Relaxed crystal structures

Cd2Sb2O7 (Imma), relaxed in r2SCAN:
{"group": "Imma", "cell": {"a": 7.244, "b": 10.228, "c": 7.388}, "sites": [["Cd", "4a", 0, 0, 0], ["Cd", "4d", 0.25, 0.25, 0.75], ["Sb", "4c", 0.25, 0.25, 0.25], ["Sb", "4b", 0, 0, 0.5], ["O", "4e", 0, 0.25, 0.1532], ["O", "8h", 0, 0.4032, 0.7367], ["O", "16j", 0.2065, 0.3823, 0.4366]]}
